Relaxed structures: Cmce Ba5Sb4(100) on P42/mnm SnO2(110)

1 cell of Ba5Sb4(100) on 4 of SnO2(110), with [001] along [1-12]; the film is strained by +4.6% and −0.2% in the plane and −1.0% along its normal. The learned potential PET-MAD placed the film on the substrate, for up to three pairs of terminations. DFT then relaxed up to 6 Å on each side of the interface, with the rest of the substrate held and the rest of the film rigid, and the same atoms of each slab alone.

The strained slab of Cmce Ba5Sb4(100) alone (30 Ba and 24 Sb atoms), relaxed in r2SCAN+rVV10:
54
Lattice="6.4097 6.7203 0 -6.4097 6.7203 0 0 0 38.4" pbc="T T F"
Sb -4.766 6.712 7.025
Sb 1.643 6.712 7.039
Ba 0.822 3.351 7.813
Ba 4.848 5.845 7.845
Ba -1.561 7.577 7.847
Ba 2.467 10.07 7.811
Sb -1.562 1.897 10.333
Sb -1.558 4.803 10.333
Sb -3.004 10.075 10.344
Sb -0.116 10.068 10.345
Ba -4.765 6.709 10.418
Ba 1.643 6.71 10.435
Ba 0.618 3.295 12.966
Ba 4.822 5.567 12.953
Ba -1.533 7.86 12.955
Ba 2.67 10.122 12.963
Sb -4.765 6.71 13.867
Sb 1.647 6.711 13.905
Sb -1.561 3.347 15.718
Sb -1.562 10.069 15.684
Ba 1.666 4.497 16.633
Ba -2.588 6.654 16.622
Ba 5.873 6.761 16.621
Ba 1.621 8.928 16.637
Ba -1.559 3.345 19.201
Sb -4.766 5.24 19.199
Sb 0.184 6.707 19.203
Sb 3.103 6.714 19.203
Sb -4.769 8.175 19.198
Ba -1.563 10.072 19.202
Ba 1.672 4.5 21.77
Ba -2.587 6.655 21.782
Ba 5.875 6.762 21.779
Ba 1.618 8.927 21.769
Sb -1.56 3.35 22.683
Sb -1.558 10.072 22.721
Sb -4.766 6.708 24.534
Sb 1.643 6.708 24.499
Ba 0.617 3.294 25.438
Ba -1.538 7.857 25.448
Ba 2.668 10.121 25.437
Ba 4.826 5.568 25.452
Ba -4.765 6.704 27.97
Ba 1.639 6.709 27.951
Sb -1.563 1.891 28.066
Sb -1.56 4.807 28.067
Sb -3.009 10.08 28.06
Sb -0.112 10.064 28.057
Ba 0.848 3.352 30.537
Ba 4.844 5.87 30.515
Ba -1.565 7.556 30.511
Ba 2.436 10.068 30.534
Sb -4.768 6.714 31.403
Sb 1.642 6.712 31.393
